Relaxed structures from a DFT study of N,N'-dimethylacetamidine adsorbed on α-cristobalite SiO2(101) with 4.9 single silanols per nm²

They can include metastable forms and reference structures, such as a clean host or a free molecule. Learned potentials proposed many of the starting structures, and made any amorphous part.

A slab (C4H26N2O64Si32), relaxed in r2SCAN+rVV10 with the first 40 atoms held:
128
Lattice="12.8567 0 0 -2.0524 12.6918 0 0 0 29" pbc="T T F"
H 7.08 2.814 5
H 3.353 5.987 5
H -0.375 9.16 5
H 8.755 12.333 5
H 1.73 0.184 5.474
H 10.859 3.357 5.474
H 7.132 6.53 5.474
H 3.405 9.703 5.474
O 5.86 1.102 6.332
O 2.133 4.275 6.332
O 11.262 7.448 6.332
O 7.535 10.621 6.332
Si 6.589 2.542 6.355
Si 2.862 5.715 6.355
Si -0.866 8.888 6.355
Si 8.264 12.061 6.355
Si 2.254 0.294 6.843
O 9.267 0.518 6.773
Si 11.383 3.467 6.843
O 5.539 3.691 6.773
Si 7.656 6.64 6.843
O 1.812 6.864 6.773
Si 3.929 9.813 6.843
O 10.941 10.037 6.773
O 0 2.816 6.898
O 9.129 5.989 6.898
O 5.402 9.162 6.898
O 1.675 12.335 6.898
Si 5.232 0.017 7.345
O 2.383 1.84 7.29
Si 1.505 3.19 7.345
O 11.512 5.013 7.29
Si 10.634 6.363 7.345
O 7.785 8.186 7.29
Si 6.907 9.536 7.345
O 4.058 11.358 7.29
O 7.806 2.577 7.414
O 4.078 5.75 7.414
O 0.351 8.923 7.414
O 9.48 12.096 7.414
Si 10.785 11.241 7.84
Si 9.103 1.716 7.859
O 10.405 2.673 7.863
Si 5.375 4.891 7.86
O 6.681 5.845 7.864
Si 1.648 8.069 7.855
O 2.959 9.011 7.864
O -0.778 12.202 7.862
O 5.272 0.687 8.797
O 1.557 3.83 8.824
O 10.62 6.984 8.841
O 6.931 10.148 8.839
O 10.624 10.64 9.328
O 8.92 1.134 9.36
O 5.168 4.35 9.37
O 1.406 7.544 9.365
Si 4.592 0.421 10.228
O -0.013 2.236 10.2
Si 0.857 3.6 10.249
O 1.805 11.676 10.212
O 9.159 5.363 10.31
Si 9.969 6.765 10.3
O 5.456 8.524 10.303
Si 6.26 9.933 10.287
O 3.544 1.619 10.511
O -0.113 4.853 10.555
O 5.26 11.158 10.599
O 8.991 7.998 10.673
Si -1.725 10.923 10.836
Si 9.368 1.343 10.906
Si 5.602 4.526 10.924
Si 1.901 7.762 10.892
O 3.353 7.082 11.067
O -1.639 12.508 11.141
O 10.852 0.759 11.172
O 7.079 3.927 11.162
O -0.274 10.319 11.151
O 5.777 0.515 11.322
Si 12.401 1.159 11.331
O 9.456 2.915 11.265
O 2.054 9.298 11.341
O 1.974 3.537 11.418
Si 8.624 4.292 11.414
O 5.691 6.082 11.361
O 11.144 6.764 11.417
Si 4.881 7.476 11.405
O 7.419 9.935 11.423
Si 1.286 10.745 11.462
Si 3.311 2.663 11.724
Si -0.369 5.926 11.732
Si 4.981 12.281 11.743
O 4.552 3.698 11.842
Si 8.803 9.177 11.769
O 10.04 10.21 11.8
O 8.346 0.534 11.869
O 0.858 6.973 11.867
O -0.169 1.801 12.81
O 1.547 11.475 12.845
O 8.816 4.916 12.903
O 5.081 8.108 12.893
H 4.917 9.053 13.005
H 3.282 0.883 13.085
H 0.767 1.801 13.067
O 2.994 1.818 13.081
O -0.645 5.142 13.139
O 4.575 11.526 13.129
H -0.383 4.215 13.181
H 9.726 5.022 13.202
H 3.601 11.532 13.235
O 8.777 8.607 13.301
H 8.049 8.021 13.531
H -0.786 11.739 13.479
H 0.956 10.528 14.013
H 1.926 7.979 14.055
H 10.461 11.907 14.209
C -1.405 11.481 14.339
H 10.406 9.627 14.365
H -0.154 7.113 14.478
N -1.538 10.044 14.497
N 0.723 9.649 14.57
H 11.005 7.561 14.73
C -0.516 9.216 14.656
H 2.764 9.395 14.701
C 1.87 8.782 14.793
C -0.822 7.8 14.992
H -0.939 11.908 15.231
H 1.847 8.348 15.793
H -0.694 7.645 16.067

A slab (C4H26N2O64Si32), relaxed in r2SCAN+rVV10 with the first 40 atoms held:
128
Lattice="12.8567 0 0 -2.0524 12.6918 0 0 0 29" pbc="T T F"
H 7.08 2.814 5
H 3.353 5.987 5
H -0.375 9.16 5
H 8.755 12.333 5
H 1.73 0.184 5.474
H 10.859 3.357 5.474
H 7.132 6.53 5.474
H 3.405 9.703 5.474
O 5.86 1.102 6.332
O 2.133 4.275 6.332
O 11.262 7.448 6.332
O 7.535 10.621 6.332
Si 6.589 2.542 6.355
Si 2.862 5.715 6.355
Si -0.866 8.888 6.355
Si 8.264 12.061 6.355
Si 2.254 0.294 6.843
O 9.267 0.518 6.773
Si 11.383 3.467 6.843
O 5.539 3.691 6.773
Si 7.656 6.64 6.843
O 1.812 6.864 6.773
Si 3.929 9.813 6.843
O 10.941 10.037 6.773
O 0 2.816 6.898
O 9.129 5.989 6.898
O 5.402 9.162 6.898
O 1.675 12.335 6.898
Si 5.232 0.017 7.345
O 2.383 1.84 7.29
Si 1.505 3.19 7.345
O 11.512 5.013 7.29
Si 10.634 6.363 7.345
O 7.785 8.186 7.29
Si 6.907 9.536 7.345
O 4.058 11.358 7.29
O 7.806 2.577 7.414
O 4.078 5.75 7.414
O 0.351 8.923 7.414
O 9.48 12.096 7.414
Si 1.656 8.068 7.84
Si 9.103 1.718 7.86
O 10.408 2.672 7.865
Si 5.375 4.896 7.855
O 6.686 5.838 7.864
O 2.95 9.029 7.862
Si 10.777 11.235 7.859
O -0.777 12.192 7.863
O 5.286 0.656 8.824
O 1.491 3.811 8.841
O 10.658 6.975 8.839
O 6.947 10.207 8.797
O 1.495 7.467 9.328
O 8.896 1.176 9.37
O 5.132 4.371 9.365
O 10.594 10.654 9.361
Si 4.585 0.426 10.249
O 5.533 8.503 10.212
Si 6.267 9.939 10.228
O 1.662 11.753 10.2
O 0.031 2.188 10.309
Si 0.84 3.591 10.3
O 9.183 5.351 10.303
Si 9.987 6.759 10.288
O 5.218 11.137 10.511
O 3.615 1.679 10.553
O 8.987 7.985 10.6
O -0.14 4.822 10.673
Si 2.003 7.749 10.836
Si 9.329 1.352 10.924
Si 5.628 4.588 10.892
Si 11.043 10.862 10.907
O 7.08 3.908 11.066
O 2.088 9.333 11.142
O 10.807 0.754 11.162
O 3.454 7.146 11.151
O -0.33 10.278 11.171
O 5.781 6.124 11.341
O 7.452 10.035 11.322
Si 1.219 10.677 11.331
O -1.726 12.433 11.267
O 5.701 0.363 11.419
Si 12.352 1.119 11.414
O 9.418 2.908 11.361
O 2.015 3.59 11.417
Si 8.608 4.303 11.405
O 11.147 6.761 11.423
Si 5.014 7.571 11.462
Si 3.358 2.751 11.731
Si 8.708 9.107 11.743
Si 4.985 12.181 11.724
O 8.279 0.524 11.842
Si -0.326 6.002 11.768
O 0.911 7.035 11.798
O 4.585 3.798 11.867
O 10.021 10.052 11.869
O 5.275 8.301 12.845
O 1.506 11.319 12.809
O 12.544 1.745 12.903
O 8.807 4.934 12.893
H 8.645 5.879 13.005
O 3.082 1.966 13.137
O 8.301 8.354 13.129
H 4.957 10.401 13.086
H 2.442 11.319 13.066
O 4.669 11.336 13.081
H 3.343 1.038 13.178
H 0.598 1.848 13.202
H 7.326 8.36 13.234
O -0.35 5.431 13.3
H 11.782 4.841 13.53
H 2.943 8.558 13.482
H 5.664 4.802 14.046
H 4.688 7.348 14.013
H 1.333 8.719 14.211
C 2.324 8.295 14.34
H 1.283 6.439 14.361
H 3.589 3.929 14.476
N 2.195 6.857 14.494
N 4.457 6.466 14.567
H 1.889 4.371 14.716
C 3.218 6.031 14.651
H 6.498 6.217 14.698
C 5.606 5.602 14.787
C 2.915 4.614 14.985
H 2.789 8.72 15.233
H 5.583 5.164 15.786
H 3.036 4.46 16.061

A slab (C4H26N2O64Si32), relaxed in r2SCAN+rVV10 with the first 40 atoms held:
128
Lattice="12.8567 0 0 -2.0524 12.6918 0 0 0 29" pbc="T T F"
H 7.08 2.814 5
H 3.353 5.987 5
H -0.375 9.16 5
H 8.755 12.333 5
H 1.73 0.184 5.474
H 10.859 3.357 5.474
H 7.132 6.53 5.474
H 3.405 9.703 5.474
O 5.86 1.102 6.332
O 2.133 4.275 6.332
O 11.262 7.448 6.332
O 7.535 10.621 6.332
Si 6.589 2.542 6.355
Si 2.862 5.715 6.355
Si -0.866 8.888 6.355
Si 8.264 12.061 6.355
Si 2.254 0.294 6.843
O 9.267 0.518 6.773
Si 11.383 3.467 6.843
O 5.539 3.691 6.773
Si 7.656 6.64 6.843
O 1.812 6.864 6.773
Si 3.929 9.813 6.843
O 10.941 10.037 6.773
O 0 2.816 6.898
O 9.129 5.989 6.898
O 5.402 9.162 6.898
O 1.675 12.335 6.898
Si 5.232 0.017 7.345
O 2.383 1.84 7.29
Si 1.505 3.19 7.345
O 11.512 5.013 7.29
Si 10.634 6.363 7.345
O 7.785 8.186 7.29
Si 6.907 9.536 7.345
O 4.058 11.358 7.29
O 7.806 2.577 7.414
O 4.078 5.75 7.414
O 0.351 8.923 7.414
O 9.48 12.096 7.414
Si 10.783 11.24 7.842
Si 9.105 1.717 7.856
O 10.406 2.674 7.863
Si 5.376 4.892 7.857
O 6.68 5.846 7.864
Si 1.648 8.066 7.854
O 2.955 9.015 7.864
O -0.775 12.197 7.863
O 5.263 0.663 8.816
O 1.557 3.841 8.817
O 10.624 6.993 8.836
O 6.933 10.152 8.836
O 10.603 10.649 9.33
O 8.924 1.135 9.355
O 5.174 4.338 9.363
O 1.418 7.519 9.357
O 0.04 2.207 10.193
Si 0.861 3.601 10.243
Si 4.603 0.418 10.261
O 9.172 5.367 10.3
Si 9.975 6.772 10.297
O 5.444 8.536 10.293
Si 6.264 9.934 10.285
O 1.795 11.682 10.27
O 3.566 1.619 10.566
O -0.141 4.824 10.555
O 5.27 11.167 10.595
O 8.99 7.999 10.666
Si -1.748 10.907 10.843
Si 9.397 1.354 10.891
Si 5.632 4.529 10.908
Si 1.913 7.711 10.888
O 10.877 0.759 11.142
O 7.103 3.913 11.138
O 3.376 7.06 11.067
O -0.295 10.273 11.113
O 9.49 2.924 11.248
O -1.623 12.486 11.165
Si 12.426 1.149 11.33
O 5.736 6.089 11.32
O 2.051 9.26 11.319
O 5.778 0.479 11.37
O 1.995 3.577 11.398
Si 8.645 4.293 11.403
O 11.155 6.773 11.406
Si 4.904 7.469 11.395
O 7.416 9.931 11.422
Si 1.252 10.672 11.426
Si 3.323 2.712 11.735
Si -0.381 5.906 11.734
O 4.579 3.725 11.842
Si 8.793 9.161 11.781
O 10.029 10.197 11.811
Si 5.025 12.282 11.75
O 8.37 0.555 11.856
O 0.875 6.921 11.855
O -0.17 1.815 12.8
O 8.816 4.912 12.894
O 5.125 8.074 12.888
O 1.494 11.384 12.852
H 4.958 9.012 13.035
H 0.755 1.813 13.091
O 2.976 1.931 13.125
O -0.684 5.128 13.134
H 3.307 1.025 13.207
H -0.419 4.202 13.192
H 9.719 5.035 13.209
O 4.714 11.522 13.159
O 8.748 8.575 13.299
H 3.767 11.523 13.365
H 8.014 7.995 13.523
H -0.95 11.809 13.52
H 1.117 10.777 13.694
H 1.944 8.066 14.137
H 10.433 9.653 14.447
H -0.09 7.177 14.488
C -1.423 11.521 14.46
H 10.435 11.95 14.492
N 0.744 9.762 14.622
N -1.528 10.087 14.611
C -0.46 9.278 14.722
H 11.066 7.598 14.753
H 2.79 9.466 14.799
C 1.873 8.879 14.868
C -0.763 7.844 15.02
H -0.824 11.933 15.276
H 1.841 8.433 15.866
H -0.633 7.656 16.088

A slab (C4H26N2O64Si32), relaxed in r2SCAN+rVV10 with the first 40 atoms held:
128
Lattice="12.8567 0 0 -2.0524 12.6918 0 0 0 29" pbc="T T F"
H 7.08 2.814 5
H 3.353 5.987 5
H -0.375 9.16 5
H 8.755 12.333 5
H 1.73 0.184 5.474
H 10.859 3.357 5.474
H 7.132 6.53 5.474
H 3.405 9.703 5.474
O 5.86 1.102 6.332
O 2.133 4.275 6.332
O 11.262 7.448 6.332
O 7.535 10.621 6.332
Si 6.589 2.542 6.355
Si 2.862 5.715 6.355
Si -0.866 8.888 6.355
Si 8.264 12.061 6.355
Si 2.254 0.294 6.843
O 9.267 0.518 6.773
Si 11.383 3.467 6.843
O 5.539 3.691 6.773
Si 7.656 6.64 6.843
O 1.812 6.864 6.773
Si 3.929 9.813 6.843
O 10.941 10.037 6.773
O 0 2.816 6.898
O 9.129 5.989 6.898
O 5.402 9.162 6.898
O 1.675 12.335 6.898
Si 5.232 0.017 7.345
O 2.383 1.84 7.29
Si 1.505 3.19 7.345
O 11.512 5.013 7.29
Si 10.634 6.363 7.345
O 7.785 8.186 7.29
Si 6.907 9.536 7.345
O 4.058 11.358 7.29
O 7.806 2.577 7.414
O 4.078 5.75 7.414
O 0.351 8.923 7.414
O 9.48 12.096 7.414
Si 9.107 1.719 7.849
Si 1.649 8.066 7.849
Si 10.781 11.238 7.849
O 10.408 2.676 7.863
Si 5.377 4.893 7.856
O 6.681 5.845 7.864
O 2.954 9.018 7.864
O -0.777 12.198 7.863
O 5.268 0.656 8.825
O 1.516 3.808 8.837
O 10.636 7.002 8.828
O 6.927 10.175 8.822
O 8.926 1.137 9.342
O 1.436 7.497 9.345
O 10.61 10.648 9.342
O 5.173 4.341 9.363
O 1.743 11.674 10.209
Si 4.598 0.39 10.262
O 0.04 2.197 10.312
Si 0.86 3.593 10.291
O 9.217 5.345 10.281
Si 9.984 6.772 10.285
O 5.486 8.501 10.253
Si 6.264 9.924 10.266
O 3.578 1.601 10.594
O -0.126 4.822 10.628
O 8.969 7.974 10.639
O 5.228 11.117 10.594
Si 9.379 1.345 10.881
Si 5.656 4.523 10.9
Si 1.952 7.698 10.866
Si 11.092 10.87 10.871
O 10.846 0.718 11.149
O 7.128 3.898 11.103
O 3.414 7.054 11.055
O -0.295 10.259 11.136
O 2.097 9.263 11.25
O -1.652 12.443 11.221
O 9.506 2.909 11.26
O 5.767 6.077 11.33
O 5.731 0.37 11.411
Si 12.39 1.099 11.392
O 2.027 3.583 11.414
Si 8.667 4.286 11.383
O 11.163 6.797 11.392
Si 4.944 7.464 11.381
O 7.433 9.946 11.38
Si 1.254 10.636 11.358
Si 3.351 2.712 11.749
O 8.316 0.572 11.81
O 4.618 3.712 11.845
Si -0.369 5.957 11.761
O 0.908 6.944 11.844
Si 8.768 9.117 11.778
O 10.038 10.116 11.829
Si 5.022 12.215 11.778
O 1.496 11.326 12.82
O 12.58 1.677 12.913
O 8.798 4.918 12.872
O 5.179 8.1 12.857
H 4.995 9.036 13.013
H 0.641 1.71 13.216
O 3.014 1.968 13.162
H 9.677 5.18 13.171
O -0.716 5.274 13.198
H 2.401 11.265 13.156
O 4.846 11.457 13.184
H 3.356 1.072 13.268
O 8.616 8.5 13.265
H 7.61 11.493 13.285
H -0.173 4.537 13.488
H 7.801 8.023 13.45
H 5.28 12.02 13.999
H 9.115 11.471 14.22
C 8.061 11.742 14.246
H 10.791 1.048 14.334
N 10.002 0.46 14.548
H 8.234 3.087 14.594
H 6.233 1.855 14.667
N 7.74 0.373 14.949
C 8.844 1.056 14.889
H 9.935 2.904 15.035
H 7.561 11.159 15.021
C 8.932 2.516 15.207
H 5.718 0.336 15.408
C 6.53 1.063 15.366
H 8.668 2.69 16.252
H 6.62 1.513 16.36

A slab (H16O64Si32), relaxed in r2SCAN+rVV10 with the first 40 atoms held:
112
Lattice="12.8567 0 0 -2.0524 12.6918 0 0 0 25" pbc="T T F"
H 7.08 2.814 5
H 3.353 5.987 5
H -0.375 9.16 5
H 8.755 12.333 5
H 1.73 0.184 5.474
H 10.859 3.357 5.474
H 7.132 6.53 5.474
H 3.405 9.703 5.474
O 5.86 1.102 6.332
O 2.133 4.275 6.332
O 11.262 7.448 6.332
O 7.535 10.621 6.332
Si 6.589 2.542 6.355
Si 2.862 5.715 6.355
Si -0.866 8.888 6.355
Si 8.264 12.061 6.355
Si 2.254 0.294 6.843
O 9.267 0.518 6.773
Si 11.383 3.467 6.843
O 5.539 3.691 6.773
Si 7.656 6.64 6.843
O 1.812 6.864 6.773
Si 3.929 9.813 6.843
O 10.941 10.037 6.773
O 0 2.816 6.898
O 9.129 5.989 6.898
O 5.402 9.162 6.898
O 1.675 12.335 6.898
Si 5.232 0.017 7.345
O 2.383 1.84 7.29
Si 1.505 3.19 7.345
O 11.512 5.013 7.29
Si 10.634 6.363 7.345
O 7.785 8.186 7.29
Si 6.907 9.536 7.345
O 4.058 11.358 7.29
O 7.806 2.577 7.414
O 4.078 5.75 7.414
O 0.351 8.923 7.414
O 9.48 12.096 7.414
Si 10.779 11.239 7.846
Si 9.107 1.718 7.854
O 10.408 2.675 7.863
Si 5.377 4.893 7.854
O 6.68 5.847 7.864
Si 1.648 8.064 7.851
O 2.951 9.02 7.865
O -0.772 12.191 7.865
O 5.256 0.634 8.837
O 1.542 3.843 8.817
O 10.638 7.003 8.826
O 6.942 10.162 8.829
O 1.429 7.498 9.348
O 10.574 10.666 9.34
O 8.932 1.137 9.351
O 5.177 4.326 9.354
O 0.118 2.149 10.212
Si 4.624 0.407 10.298
Si 0.874 3.58 10.255
O 9.212 5.355 10.283
Si 9.994 6.772 10.287
O 5.459 8.54 10.277
Si 6.288 9.933 10.281
O 1.798 11.675 10.327
O 3.6 1.609 10.628
O -0.161 4.766 10.599
O 8.99 7.984 10.642
O 5.292 11.165 10.597
Si 9.432 1.359 10.879
Si 5.674 4.529 10.885
Si 1.937 7.658 10.876
Si 11.08 10.869 10.861
O 3.412 7.04 11.043
O 10.907 0.748 11.111
O 7.14 3.897 11.091
O -0.313 10.209 11.056
O 9.534 2.925 11.241
O -1.615 12.431 11.242
O 5.787 6.091 11.28
O 2.053 9.218 11.308
O 5.791 0.432 11.419
Si 12.455 1.116 11.354
O 2.035 3.603 11.383
Si 8.677 4.288 11.387
O 11.183 6.782 11.383
Si 4.939 7.459 11.373
O 7.438 9.928 11.412
Si 1.217 10.595 11.375
O 8.399 0.571 11.844
Si 3.357 2.753 11.752
O 4.629 3.742 11.842
Si -0.381 5.888 11.751
O 0.909 6.865 11.839
Si 8.785 9.109 11.799
O 10.042 10.126 11.84
Si 5.078 12.272 11.759
O -0.177 1.807 12.814
O 8.803 4.91 12.876
O 5.16 8.048 12.87
O 1.409 11.292 12.85
H 5.055 8.992 13.028
H 0.732 1.795 13.144
O 2.991 2.048 13.177
H 9.688 5.093 13.215
O -0.721 5.169 13.168
O 4.859 11.499 13.178
H -0.433 4.257 13.286
O 8.675 8.468 13.275
H 3.452 1.232 13.39
H 7.938 7.878 13.454
H 3.966 11.551 13.53
H 0.992 10.839 13.587
